Relaxed structures: F-43m CdS(110) on Fm-3m Rb2Se(110)

2 cells of CdS(110) on 1 of Rb2Se(110), with [001] along [1-10]; the film is strained by −3.6% and −3.6% in the plane and +4.0% along its normal. The learned potential PET-MAD placed the film on the substrate, for up to three pairs of terminations. DFT then relaxed up to 6 Å on each side of the interface, with the rest of the substrate held and the rest of the film rigid, and the same atoms of each slab alone.

The interface (22 Cd, 14 Rb, 22 S and 7 Se atoms), relaxed in r2SCAN+rVV10:
65
Lattice="5.6517 0 0 0 7.9927 0 0 0 56" pbc="T T F"
Rb 2.819 1.882 7.394
Rb 2.82 6.105 7.393
Se 5.64 7.99 7.601
Se 2.818 3.995 10.15
Rb 5.649 2.016 10.299
Rb 5.647 5.972 10.304
Se 0 0 13.08
Rb 2.826 1.998 13.08
Rb 2.826 5.994 13.08
Rb 0 1.998 15.905
Se 2.826 3.996 15.905
Rb 0 5.994 15.905
Se 0 0 18.731
Rb 2.826 1.998 18.731
Rb 2.826 5.994 18.731
Rb 5.609 2.067 21.482
Se 2.809 3.992 21.539
Rb 0.007 5.992 21.556
Rb 2.646 1.672 24.17
Se 5.406 7.979 24.242
Rb 3.009 5.54 24.625
Cd 0.16 0.945 26.667
S 1.557 3.192 26.731
S 1.998 7.238 27.071
Cd 0.609 5.318 27.595
Cd 2.921 3.018 28.838
S 4.657 1.215 28.956
S 4.414 5.09 29.182
Cd 3.119 7.269 29.279
S 1.793 3.116 31.149
Cd 0.178 1.199 31.2
Cd 0.206 5.049 31.247
S 1.633 7.133 31.281
S 4.529 1.131 33.367
Cd 3.01 3.129 33.368
S 4.529 5.128 33.367
Cd 3.01 7.125 33.368
Cd 0.184 1.131 35.523
S 1.704 3.13 35.523
Cd 0.184 5.127 35.523
S 1.704 7.126 35.523
S 4.529 1.131 37.678
Cd 3.01 3.129 37.679
S 4.529 5.128 37.678
Cd 3.01 7.125 37.679
Cd 0.184 1.131 39.834
S 1.704 3.13 39.833
Cd 0.184 5.127 39.834
S 1.704 7.126 39.833
S 4.529 1.131 41.989
Cd 3.01 3.129 41.99
S 4.529 5.128 41.989
Cd 3.01 7.125 41.99
Cd 0.234 1.139 44.088
Cd 0.234 5.135 44.088
S 1.753 3.139 44.179
S 1.753 7.135 44.179
S 4.528 1.151 46.209
S 4.528 5.147 46.209
Cd 3.012 3.148 46.415
Cd 3.012 7.145 46.415
Cd 0.621 1.154 47.942
Cd 0.621 5.15 47.942
S 1.85 3.151 48.627
S 1.85 7.147 48.627

The strained slab of F-43m CdS(110) alone (22 Cd and 22 S atoms), relaxed in r2SCAN+rVV10:
44
Lattice="5.6517 0 0 0 7.9927 0 0 0 35.84" pbc="T T F"
S 1.839 3.134 6.971
S 1.839 7.13 6.972
Cd 0.609 1.136 7.657
Cd 0.608 5.132 7.656
Cd 3 3.131 9.183
Cd 3 7.127 9.184
S 4.516 1.133 9.389
S 4.516 5.13 9.389
S 1.742 3.121 11.42
S 1.742 7.117 11.42
Cd 0.223 1.121 11.509
Cd 0.223 5.117 11.51
S 4.518 1.114 13.609
Cd 2.998 3.111 13.61
S 4.518 5.11 13.609
Cd 2.998 7.107 13.61
Cd 0.172 1.113 15.765
S 1.692 3.112 15.764
Cd 0.172 5.109 15.765
S 1.692 7.108 15.764
S 4.518 1.114 17.92
Cd 2.998 3.111 17.921
S 4.518 5.11 17.92
Cd 2.998 7.107 17.921
Cd 0.172 1.113 20.076
S 1.692 3.112 20.075
Cd 0.172 5.109 20.076
S 1.692 7.108 20.075
S 4.518 1.114 22.231
Cd 2.998 3.111 22.232
S 4.518 5.11 22.231
Cd 2.998 7.107 22.232
Cd 0.222 1.121 24.33
Cd 0.222 5.117 24.33
S 1.741 3.121 24.421
S 1.741 7.117 24.421
S 4.516 1.133 26.451
S 4.516 5.129 26.451
Cd 3 3.13 26.657
Cd 3 7.127 26.657
Cd 0.61 1.136 28.184
Cd 0.61 5.132 28.184
S 1.838 3.133 28.869
S 1.838 7.13 28.869
